Relaxed structures from a DFT study of an ordered monolayer of the phosphonic acid C8H19O3P (R-PO(OH)2 → RPO3H* + H*, R = octyl, H* on a surface anion) on bare α-Al2O3(0001)

They can include metastable forms, forms that only their symmetry keeps from distorting, and reference structures, such as a clean host or a free molecule. Many lattices were held, and may come from another functional. Learned potentials proposed many of the starting structures, and made any amorphous part.

A slab (8 Al, 8 C, 19 H, 15 O and 1 P atoms), relaxed in rev-vdW-DF2 with the first 5 atoms held:
51
Lattice="4.4914 -1.5559 0 -0.8983 4.6676 0 0 0 42" pbc="T T F"
Al 0.001 0 1
O 2.917 -0.966 1.137
O 1.299 1.069 1.137
O 3.871 1.453 1.137
Al 0.899 2.593 2.002
Al 2.696 0.518 2.299
O -0.219 1.621 3.292
O 2.299 2.11 3.307
O 0.618 4.041 3.296
Al 0.008 0.004 4.179
Al 0.901 2.581 4.643
O 3.095 -1.068 5.511
O 1.079 0.94 5.495
O -0.614 3.208 5.502
Al 2.682 0.536 6.392
Al 3.525 3.034 6.792
O 2.433 1.911 7.624
O 1.559 -0.346 7.691
O 4.203 -0.113 7.787
H 0.85 3.4 7.993
H 3.649 -0.173 8.604
Al 1.518 1.194 9.033
O 1.011 2.737 9.839
O 0.465 0.107 10.128
O 3.003 0.873 10.062
P -0.278 3.288 10.484
C -0.124 3.075 12.263
H 1.974 3.586 12.307
H -0.041 1.982 12.397
H 3.416 1.828 12.732
H 1.811 0.204 12.886
C 1.068 3.777 12.91
H 1.418 2.196 14.335
C 1.27 3.294 14.348
H 4.269 -0.885 14.524
H 0.339 3.46 14.923
C 3.332 -0.731 15.093
H 3.184 0.365 15.143
H 2.748 2.278 16.441
C 2.595 3.373 16.505
H 1.095 0.748 16.756
H 1.648 3.51 17.061
C 0.145 0.876 17.308
H -0.011 1.968 17.392
H -0.442 3.848 18.604
C 0.279 0.268 18.704
H 2.366 0.797 19.038
H 3.807 -1.188 19.236
C 1.391 0.889 19.542
H 1.208 1.963 19.712
H 1.475 0.404 20.528

A slab (8 Al, 8 C, 19 H, 15 O and 1 P atoms), relaxed in rev-vdW-DF2 with the first 5 atoms held:
51
Lattice="4.4914 -1.5559 0 -0.8983 4.6676 0 0 0 42" pbc="T T F"
Al 0.001 0 1
O 2.917 -0.966 1.137
O 1.299 1.069 1.137
O 3.871 1.453 1.137
Al 0.899 2.593 2.002
Al 2.696 0.518 2.299
O -0.219 1.621 3.293
O 2.299 2.109 3.306
O 0.618 4.041 3.297
Al 0.007 0.004 4.179
Al 0.901 2.581 4.642
O 3.095 -1.07 5.509
O 1.081 0.942 5.496
O -0.615 3.208 5.504
Al 2.685 0.536 6.397
Al 3.526 3.036 6.789
O 2.435 1.916 7.636
O 1.56 -0.343 7.684
O 4.185 -0.102 7.767
H 0.839 3.4 7.981
H 3.651 -0.214 8.59
Al 1.522 1.203 9.04
O 0.976 2.732 9.848
O 0.41 0.108 10.033
O 2.967 0.88 10.141
P -0.302 3.318 10.48
C -0.056 3.367 12.261
H 1.629 -0.535 12.394
H 1.206 1.62 12.371
H 3.515 2.219 12.717
H 4.038 -0.222 12.906
C 0.372 2.068 12.939
C 0.802 2.332 14.383
H 1.603 3.097 14.377
H 2.136 0.644 14.592
H -0.039 2.79 14.939
C 1.301 1.112 15.147
H 0.501 0.347 15.194
H 2.561 2.23 16.497
C 1.762 1.465 16.56
H 3.101 -0.212 16.831
H 0.929 1.948 17.104
C 2.272 0.28 17.374
H 1.472 -0.48 17.456
H 3.556 1.425 18.674
C 2.743 0.682 18.771
H 4.051 -1.024 19.121
H 1.92 1.203 19.293
C 3.224 -0.492 19.617
H 1.516 3.447 19.781
H 3.582 -0.16 20.605

A slab (8 Al, 8 C, 19 H, 15 O and 1 P atoms), relaxed in rev-vdW-DF2 with the first 5 atoms held:
51
Lattice="4.4914 -1.5559 0 -0.8983 4.6676 0 0 0 42" pbc="T T F"
Al 0.001 0 1
O 2.917 -0.966 1.137
O 1.299 1.069 1.137
O 3.871 1.453 1.137
Al 0.899 2.593 2.002
Al 2.696 0.518 2.3
O -0.215 1.623 3.293
O 2.297 2.108 3.308
O 0.616 4.043 3.295
Al 0.002 0.005 4.173
Al 0.904 2.586 4.647
O 3.102 -1.053 5.496
O 1.086 0.932 5.505
O -0.615 3.207 5.504
Al 2.677 0.543 6.426
Al 3.558 3.043 6.763
O 2.387 1.968 7.596
O 1.582 -0.522 7.699
O 4.159 -0.026 7.727
H 3.638 -0.291 8.544
H 1.58 0.106 8.503
Al 1.075 2.474 8.78
O 1.185 0.892 9.805
O 2.347 3.347 9.852
O -0.271 3.115 9.987
P -0.734 4.523 10.368
C 0.136 0.07 12.151
H 2.274 0.343 12.253
H -0.194 1.114 12.294
H 2.941 2.532 12.57
C 1.482 -0.16 12.837
H 0.83 3.43 12.819
C 1.472 0.366 14.273
H 1.206 1.442 14.254
H 3.602 0.688 14.463
H 0.662 -0.13 14.842
C 2.785 0.201 15.029
H 3.052 -0.872 15.084
C 2.719 0.789 16.438
H 2.455 1.863 16.368
H 0.351 2.669 16.701
H 1.886 0.314 16.991
C 4.002 0.645 17.249
H 4.262 -0.428 17.338
H 3.653 2.336 18.541
C 3.892 1.261 18.643
H 1.533 3.1 18.989
H 3.032 0.812 19.169
C 0.659 2.652 19.488
H 0.885 1.586 19.657
H 0.552 3.132 20.474

A slab (24 Al, 16 C, 38 H, 42 O and 2 P atoms), relaxed in rev-vdW-DF2 with the first 15 atoms held:
122
Lattice="1.7966 12.4468 0 -4.4914 1.5559 0 0 0 42" pbc="T T F"
Al -4.49 1.556 1
Al -0.897 4.668 1
Al -1.796 9.335 1
O -1.574 0.59 1.137
O -3.192 2.625 1.137
O -0.621 3.009 1.137
O -2.472 5.258 1.137
O 0.401 5.737 1.137
O -1.519 7.677 1.137
O 1.121 8.369 1.137
O -0.498 10.404 1.137
O -2.417 12.344 1.137
Al -3.592 4.149 2.002
Al 0.001 7.261 2.002
Al -0.897 11.929 2.002
Al -1.795 2.075 2.302
Al -2.693 6.743 2.299
Al 0.899 9.854 2.299
O -0.216 1.627 3.297
O -2.193 3.671 3.308
O -3.871 5.605 3.31
O -1.111 6.284 3.297
O -3.094 8.325 3.294
O -0.286 8.711 3.292
O -2.011 10.962 3.296
O 0.503 11.452 3.293
O -1.179 13.384 3.31
Al -0.008 0.009 4.179
Al -0.898 4.671 4.194
Al -1.799 9.331 4.181
Al -3.575 4.161 4.641
Al -0.003 7.254 4.626
Al -0.892 11.934 4.643
O -3.377 2.518 5.503
O -0.61 3.211 5.504
O -2.263 5.175 5.524
O 0.194 5.632 5.538
O -1.512 7.873 5.5
O -3.168 9.798 5.452
O -0.671 10.304 5.491
O -2.439 12.554 5.508
O 0.429 12.917 5.521
Al -1.802 2.084 6.435
Al -2.721 6.779 6.447
Al 0.888 9.788 6.376
Al -0.853 4.618 6.809
Al -1.758 9.337 6.805
Al -2.618 13.959 6.776
O -2.904 8.23 7.648
O -0.212 8.928 7.608
O -2.23 10.921 7.606
H -1.475 11.548 7.633
O -2.901 1.087 7.655
O -0.409 1.512 7.721
O -2.024 3.566 7.651
O -3.793 5.755 7.689
O -1.198 6.235 7.808
O 0.616 11.479 7.855
Al -3.556 4.121 8.288
Al 0.169 7.398 8.346
H 1.033 10.905 8.539
H -1.813 6.148 8.569
Al -1.65 0.716 8.888
O -3.59 3.803 10.05
O 1.405 12.494 10.027
O -0.013 7.363 10.082
O -2.38 1.568 10.31
P -3.673 2.346 10.621
O -2.667 10.546 10.79
H -1.794 10.041 11.04
P 0.467 8.325 11.233
O -0.557 9.371 11.575
H -2.897 8.062 12.23
H 1.312 11.422 12.232
C -3.909 2.408 12.399
H -0.946 6.004 12.361
H -0.253 1.56 12.562
C 0.84 7.219 12.607
H -3.012 2.832 12.881
H -1.575 12.816 12.945
C -2.476 13.457 12.934
C -0.37 6.476 13.18
H -3.154 9.376 13.39
H 0.662 4.637 13.653
H -1.048 7.197 13.67
H 0.123 10.222 13.88
H -1.81 4.315 14.149
C 0.059 5.402 14.181
C 1.363 11.925 14.318
H 0.536 12.665 14.315
C 0.798 10.553 14.692
H -2.868 11.37 14.727
C -1.106 4.727 14.899
H 0.736 5.855 14.931
H -2.409 13.825 15.086
H -0.112 2.84 15.274
H -1.37 8.996 15.447
H -1.68 5.486 15.465
C -0.665 3.61 15.847
H -2.548 2.551 15.854
C 0.04 10.53 16.019
H -0.715 11.341 16.021
H 0.079 8.374 16.249
C -0.663 9.197 16.278
C -1.826 2.952 16.591
H 0.058 4.018 16.581
H 0.729 10.755 16.857
H -0.84 1.064 16.951
H -2.894 7.645 17.045
H -2.378 3.721 17.166
C -1.392 1.827 17.531
H -1.489 13.191 17.541
C -1.419 9.151 17.607
H -2.146 9.984 17.639
H -1.438 6.977 17.818
C -2.145 7.825 17.835
C -2.564 1.17 18.258
H -0.672 2.227 18.269
H -0.708 9.335 18.434
H -2.67 7.806 18.803
H -3.108 1.902 18.878
H -0.432 12.799 18.916

A slab (24 Al, 16 C, 38 H, 42 O and 2 P atoms), relaxed in rev-vdW-DF2 with the first 15 atoms held:
122
Lattice="1.7966 12.4468 0 -4.4914 1.5559 0 0 0 42" pbc="T T F"
Al -4.49 1.556 1
Al -0.897 4.668 1
Al -1.796 9.335 1
O -1.574 0.59 1.137
O -3.192 2.625 1.137
O -0.621 3.009 1.137
O -2.472 5.258 1.137
O 0.401 5.737 1.137
O -1.519 7.677 1.137
O 1.121 8.369 1.137
O -0.498 10.404 1.137
O -2.417 12.344 1.137
Al -3.592 4.149 2.002
Al 0.001 7.261 2.002
Al -0.897 11.929 2.002
Al -1.797 2.075 2.299
Al -2.695 6.742 2.296
Al 0.901 9.855 2.306
O -0.223 1.62 3.299
O -2.196 3.665 3.278
O -3.883 5.597 3.282
O -1.116 6.299 3.289
O -3.087 8.347 3.3
O -0.271 8.724 3.312
O -2.006 10.956 3.314
O 0.498 11.44 3.311
O -1.182 13.372 3.305
Al -0.907 4.667 4.15
Al -1.79 9.34 4.199
Al -2.694 13.998 4.188
Al -3.613 4.141 4.634
Al 0.02 7.262 4.634
Al -0.9 11.94 4.661
O -1.365 0.474 5.51
O -3.356 2.516 5.474
O -0.641 3.236 5.512
O -2.306 5.141 5.455
O 0.234 5.61 5.453
O -1.501 7.918 5.478
O -3.16 9.83 5.536
O -2.436 12.538 5.531
O -0.695 10.312 5.582
Al -2.672 6.755 6.382
Al 0.881 9.842 6.415
Al -1.784 2.051 6.486
Al -0.948 4.672 6.711
Al -4.451 1.665 6.781
Al -1.735 9.271 6.851
O -1.31 6.216 7.495
O -2.95 1.126 7.583
O -0.37 1.632 7.671
O -2.132 3.588 7.725
O -3.859 5.769 7.664
O -2.942 8.219 7.67
O 0.62 11.365 7.725
O -0.182 8.829 7.759
O -2.057 10.884 7.863
Al -0.051 7.108 8.268
H -3.6 6.359 8.414
H -1.583 3.309 8.525
H 1.168 11.074 8.529
H -2.696 10.658 8.575
Al -0.837 12.25 8.641
Al -3.749 4.099 8.821
O -2.315 12.564 9.749
O -0.576 3.557 9.793
O -2.519 5.102 9.922
O -0.164 6.176 9.855
O -3.729 2.67 10.076
O 0.213 12.47 10.11
P -1.044 4.951 10.313
P 1.721 12.344 10.451
H 1.357 9.937 11.843
H -1.371 2.805 12.146
C -0.851 4.897 12.105
C -2.615 13.556 12.208
H 0.238 4.816 12.285
H -1.528 13.459 12.385
H -1.181 5.865 12.523
H -2.685 3.874 12.638
C 1.15 10.706 12.608
H 0.056 10.869 12.592
C -1.595 3.714 12.735
H -0.267 0.428 12.784
H -3.147 9.648 13.375
C -2.908 11.71 13.967
H -1.801 11.683 14.006
H -1.756 1.385 14.111
C -1.22 3.471 14.198
C 1.049 8.743 14.222
H -0.058 8.755 14.222
H -0.124 3.324 14.272
C -1.934 2.25 14.78
H -3.029 2.419 14.761
H -1.448 4.369 14.803
H 1.268 10.834 14.782
H -2.98 7.626 14.862
C -2.934 9.686 15.527
H -1.828 9.756 15.552
H 0.039 6.59 15.691
C -3.347 8.226 15.719
H -0.123 12.207 15.918
H -0.403 1.757 16.229
C -1.505 1.861 16.195
H -2.858 5.532 16.377
H 1.199 8.732 16.385
H -1.455 13.107 16.645
C -0.352 13 16.657
H -1.757 2.674 16.903
C -2.826 7.618 17.023
H -1.724 7.707 17.047
H 0.159 4.496 17.219
C -3.235 6.156 17.205
H -0.25 10.404 17.71
H -3.197 8.216 17.876
C 0.098 12.533 18.04
H -2.845 5.735 18.145
H 1.202 12.458 18.055
C -0.516 11.19 18.437
H -1.617 11.251 18.464
H -1.961 0.855 18.791
H -0.172 10.861 19.43

A slab (24 Al, 16 C, 38 H, 42 O and 2 P atoms), relaxed in rev-vdW-DF2 with the first 15 atoms held:
122
Lattice="1.7966 12.4468 0 -4.4914 1.5559 0 0 0 42" pbc="T T F"
Al -4.49 1.556 1
Al -0.897 4.668 1
Al -1.796 9.335 1
O -1.574 0.59 1.137
O -3.192 2.625 1.137
O -0.621 3.009 1.137
O -2.472 5.258 1.137
O 0.401 5.737 1.137
O -1.519 7.677 1.137
O 1.121 8.369 1.137
O -0.498 10.404 1.137
O -2.417 12.344 1.137
Al -3.592 4.149 2.002
Al 0.001 7.261 2.002
Al -0.897 11.929 2.002
Al -1.794 2.078 2.302
Al -2.693 6.738 2.308
Al 0.896 9.855 2.295
O -0.21 1.621 3.298
O -2.184 3.668 3.31
O -3.863 5.601 3.302
O -1.112 6.286 3.311
O -3.101 8.338 3.294
O -0.285 8.714 3.299
O -2.023 10.963 3.289
O 0.5 11.445 3.294
O -1.188 13.379 3.292
Al -0.006 0.003 4.177
Al -0.873 4.669 4.219
Al -1.81 9.333 4.151
Al -3.564 4.145 4.639
Al -0.912 11.94 4.621
Al -0.013 7.253 4.664
O -1.401 0.486 5.47
O -3.355 2.477 5.51
O -0.59 3.243 5.483
O -2.27 5.136 5.538
O 0.227 5.631 5.535
O -1.562 7.885 5.493
O -3.184 9.834 5.512
O -0.716 10.312 5.469
O -2.418 12.556 5.523
Al -1.725 2.114 6.366
Al 0.84 9.889 6.416
Al -2.7 6.689 6.488
Al -1.784 9.333 6.706
Al 1.757 12.416 6.783
Al -0.897 4.708 6.897
O -0.419 1.535 7.556
O -0.258 8.921 7.568
O 0.637 11.31 7.636
O -2.079 3.507 7.692
O -3.857 5.772 7.727
O -1.255 6.283 7.729
O -3.015 8.262 7.701
O -2.144 10.915 7.726
O -1.237 13.44 7.871
Al -3.654 4.11 8.205
H -2.696 1.698 8.466
Al -0.142 7.457 8.521
H -2.528 7.897 8.5
H -2.797 10.741 8.45
Al -0.664 11.788 8.67
O -1.438 8.016 9.78
O 1.091 7.998 9.887
O 0.208 12.937 9.94
O -3.872 3.512 9.966
O -1.093 10.622 10.078
P -1.943 9.355 10.378
P -0.668 1.437 10.691
H -2.278 2.995 10.673
O -1.48 2.706 11.199
H -2.481 7.013 11.766
H -2.161 13.767 11.778
C -0.085 0.597 12.165
C -1.967 9.074 12.157
H 0.651 6.429 12.341
H -0.237 12.115 12.43
C -2.76 7.798 12.491
H -0.91 8.968 12.466
H -3.898 2.819 12.723
H -2.375 9.965 12.666
C 0.592 12.49 13.058
H -2.702 5.193 13.332
H 1.401 10.511 13.266
H -1.615 0.857 13.684
H 0.288 4.348 13.943
C -2.507 7.263 13.9
C 1.103 11.344 13.934
C -3.108 5.87 14.11
H -1.413 7.207 14.074
H -0.889 10.667 14.452
H -2.467 13.211 14.46
H -2.903 7.965 14.659
H -2.76 3.217 14.876
H 0.647 8.756 14.885
C 0.082 10.838 14.952
H 0.152 2.193 15.479
C -2.809 5.287 15.491
C 0.524 9.551 15.648
C -3.248 3.833 15.658
H -1.719 5.354 15.682
H -0.101 11.624 15.71
H -2.966 11.254 16.097
H -3.292 5.91 16.27
H -1.464 8.986 16.29
H -2.806 1.163 16.429
H -0.01 6.964 16.533
C -0.45 9.068 16.724
H -4.399 1.657 17.047
C -2.91 3.255 17.033
C -3.312 1.788 17.184
H -1.822 3.361 17.207
C -0.053 7.725 17.337
H -0.519 9.832 17.524
H 0.972 7.797 17.742
H -3.404 3.861 17.814
H -2.038 7.168 18.056
H -3.049 1.392 18.177
C -1.007 7.255 18.435
H -0.714 6.271 18.834
H -1.02 7.967 19.277

A slab (24 Al, 16 C, 38 H, 42 O and 2 P atoms), relaxed in rev-vdW-DF2 with the first 15 atoms held:
122
Lattice="1.7966 12.4468 0 -4.4914 1.5559 0 0 0 42" pbc="T T F"
Al -4.49 1.556 1
Al -0.897 4.668 1
Al -1.796 9.335 1
O -1.574 0.59 1.137
O -3.192 2.625 1.137
O -0.621 3.009 1.137
O -2.472 5.258 1.137
O 0.401 5.737 1.137
O -1.519 7.677 1.137
O 1.121 8.369 1.137
O -0.498 10.404 1.137
O -2.417 12.344 1.137
Al -3.592 4.149 2.002
Al 0.001 7.261 2.002
Al -0.897 11.929 2.002
Al -1.794 2.075 2.295
Al -2.698 6.744 2.298
Al 0.901 9.851 2.31
O -0.217 1.611 3.29
O -2.201 3.659 3.282
O -3.89 5.599 3.275
O -1.12 6.303 3.289
O -3.088 8.341 3.302
O -0.283 8.716 3.308
O -2.004 10.956 3.315
O 0.506 11.448 3.321
O -1.166 13.381 3.311
Al -4.475 1.566 4.197
Al -0.912 4.67 4.156
Al -1.796 9.329 4.202
Al -3.606 4.155 4.622
Al -0.011 7.252 4.641
Al -0.87 11.927 4.649
O -2.294 5.144 5.439
O -3.422 2.533 5.525
O -0.643 3.179 5.471
O 0.221 5.609 5.453
O -3.208 9.824 5.516
O -2.398 12.574 5.484
O -1.366 0.5 5.559
O -1.513 7.911 5.552
O -0.671 10.272 5.552
Al -1.862 2.098 6.438
Al 0.967 9.896 6.39
Al -2.72 6.72 6.469
Al -0.899 4.623 6.714
Al -1.865 9.307 6.83
Al -2.679 13.991 6.847
O -2.912 1.092 7.638
O -1.996 3.509 7.603
O 0.6 4.238 7.607
O -1.351 6.146 7.559
O -2.98 8.208 7.706
O -2.23 10.858 7.65
O 0.626 11.295 7.675
O -0.203 1.552 7.968
O -0.35 8.759 7.972
Al -0.95 11.907 8.215
Al -3.321 4.336 8.317
Al -0.067 6.966 8.325
H 0.089 9.413 8.561
H -0.646 1.316 8.84
O -2.657 4.882 9.935
O -0.415 6.351 10.038
O -1.023 11.899 10.004
O -0.763 0.903 10.506
P -1.746 5.843 10.701
H -3.414 7.338 10.67
H -3.885 1.806 10.989
P -0.291 12.798 11.027
O -2.551 7.133 11.137
O -3.05 1.508 11.505
H -0.589 4.175 11.875
H -1.323 10.145 12.01
C -1.245 5.003 12.205
H -3.087 3.88 12.306
H 0.914 11.222 12.316
C -0.01 11.795 12.501
H -0.627 5.692 12.81
C -1.16 10.843 12.851
C -2.432 4.437 12.996
H -2.1 11.413 12.968
H 0.206 12.487 13.336
H -3.031 5.265 13.417
H -1.929 8.23 13.606
H -1.284 2.747 13.684
H -3.698 2.206 13.946
C -1.986 3.489 14.111
H 0.103 9.576 14.07
C -0.893 10.055 14.136
C -1.947 8.983 14.417
H -2.956 9.44 14.38
C -3.163 2.749 14.747
H -1.418 4.046 14.883
H -0.837 10.756 14.991
H -3.882 3.479 15.164
H -2.604 6.357 15.313
H -1.996 1.058 15.422
H -2.639 12.88 15.544
C -2.751 1.755 15.834
H 0.694 5.997 15.838
H -0.737 7.889 15.846
C -1.764 8.299 15.773
C -2.772 7.179 16.035
C -2.133 13.397 16.384
H -1.844 9.058 16.575
H -2.247 2.29 16.663
H -0.189 0.087 16.811
H -3.454 4.617 17.04
H -0.966 11.693 17.019
H 1.075 9.456 17.097
C -1.737 12.364 17.44
H -0.23 4.226 17.483
C -2.708 6.625 17.459
C -3.684 5.473 17.697
H -1.676 6.29 17.674
C -2.923 11.535 17.935
H -2.916 7.444 18.172
H -1.258 12.877 18.294
H 0.811 10.618 18.416
H -3.649 5.116 18.738
H -2.611 10.774 18.668

A slab (16 Al, 8 C, 19 H, 27 O and 1 P atoms), relaxed in rev-vdW-DF2 with the first 10 atoms held:
71
Lattice="2.6948 7.7793 0 -4.4914 1.5559 0 0 0 42" pbc="T T F"
Al -4.49 1.556 1
Al -0.897 4.668 1
O -1.574 0.59 1.137
O -3.192 2.625 1.137
O -0.621 3.009 1.137
O -2.472 5.258 1.137
O 0.401 5.737 1.137
O -1.519 7.677 1.137
Al -3.592 4.149 2.002
Al 0.001 7.261 2.002
Al -1.796 2.076 2.299
Al -2.692 6.742 2.302
O -0.217 1.621 3.293
O -2.192 3.665 3.292
O 0.616 4.049 3.295
O -1.11 6.295 3.304
O 1.401 6.781 3.3
O -0.281 8.712 3.312
Al -0.009 0.004 4.182
Al -0.895 4.667 4.189
Al -3.586 4.146 4.62
Al 0.007 7.273 4.653
O -1.361 0.479 5.527
O -3.373 2.513 5.492
O -0.6 3.223 5.492
O -2.27 5.144 5.463
O 0.225 5.648 5.523
O -1.543 7.886 5.525
Al -1.789 2.112 6.429
Al -2.713 6.678 6.399
Al -4.399 1.536 6.777
Al -0.874 4.685 6.827
O -2.038 3.582 7.624
O -1.336 6.277 7.644
H -0.59 6.92 7.622
O -2.886 1.094 7.653
O -0.382 1.544 7.727
O 0.665 4.257 7.662
O 1.532 6.849 7.886
Al -3.533 4.203 8.276
H 1.968 6.265 8.547
Al -1.619 0.76 8.88
O -3.604 3.866 10.034
O 2.298 7.872 10.104
O -2.368 1.639 10.274
P -3.652 2.418 10.612
C -3.724 2.539 12.398
H -1.714 3.397 12.364
H 1.149 3.772 12.372
H -0.231 1.371 12.664
H -3.682 1.494 12.751
C -2.602 3.395 13.021
C -3.033 4.835 13.312
H -1.077 5.771 13.314
H 1.745 6.073 13.625
H -2.281 2.926 13.967
H 0.563 3.255 13.964
C -1.937 5.651 14.001
C -2.407 7.023 14.488
H -0.448 7.947 14.623
H -1.557 5.077 14.87
H -0.341 0.442 15.006
H 1.195 5.333 15.134
C -1.334 7.784 15.269
C -1.808 9.124 15.835
H -2.516 2.221 16.068
H -0.978 7.148 16.103
H 1.787 7.4 16.459
C -3.431 2.057 16.66
H -3.778 3.039 17.02
H -3.147 1.457 17.54

A slab (16 Al, 8 C, 19 H, 27 O and 1 P atoms), relaxed in rev-vdW-DF2 with the first 10 atoms held:
71
Lattice="2.6948 7.7793 0 -4.4914 1.5559 0 0 0 42" pbc="T T F"
Al -4.49 1.556 1
Al -0.897 4.668 1
O -1.574 0.59 1.137
O -3.192 2.625 1.137
O -0.621 3.009 1.137
O -2.472 5.258 1.137
O 0.401 5.737 1.137
O -1.519 7.677 1.137
Al -3.592 4.149 2.002
Al 0.001 7.261 2.002
Al -1.796 2.075 2.299
Al -2.692 6.743 2.301
O -0.217 1.621 3.294
O -2.192 3.664 3.29
O 0.617 4.049 3.293
O -1.11 6.296 3.303
O 1.402 6.783 3.3
O -0.282 8.713 3.315
Al -0.01 0.005 4.188
Al -0.894 4.665 4.186
Al -3.587 4.143 4.619
Al 0.008 7.277 4.652
O -1.362 0.478 5.532
O -3.374 2.513 5.495
O -0.599 3.224 5.49
O -2.268 5.142 5.456
O 0.227 5.652 5.518
O -1.545 7.889 5.53
Al -1.789 2.113 6.433
Al -2.709 6.672 6.382
Al -4.399 1.537 6.791
Al -0.871 4.692 6.822
O -2.035 3.59 7.618
O 0.67 4.273 7.647
O -1.337 6.286 7.637
H -0.593 6.931 7.624
O -2.881 1.096 7.658
O -0.381 1.551 7.727
O 1.54 6.88 7.942
Al -3.533 4.216 8.254
H 1.967 6.263 8.576
Al -1.612 0.778 8.904
O -3.63 3.917 10.002
O -0.412 0.162 10.204
O -2.385 1.689 10.256
P -3.641 2.49 10.632
H -1.447 3.397 12.047
H -2.591 4.728 12.108
C -3.494 2.795 12.406
C -2.324 3.779 12.602
H 0.046 1.649 12.787
H -3.313 1.829 12.908
H 0.094 4.639 13.404
H -1.052 5.976 13.44
C -1.892 4.082 14.036
C -0.728 5.078 14.003
H -1.586 3.154 14.558
H -2.737 4.501 14.616
H 1.769 6.064 14.569
H 0.607 7.393 14.604
C 0.973 6.524 15.188
C -0.172 5.521 15.354
H -0.343 1.134 15.727
H -3.663 1.354 15.671
H 0.186 4.641 15.923
H -0.978 5.975 15.962
C 0.019 0.245 16.272
C 1.581 7.022 16.498
H 1.957 6.158 17.077
H 0.79 7.485 17.116
H -4.033 2.147 17.221
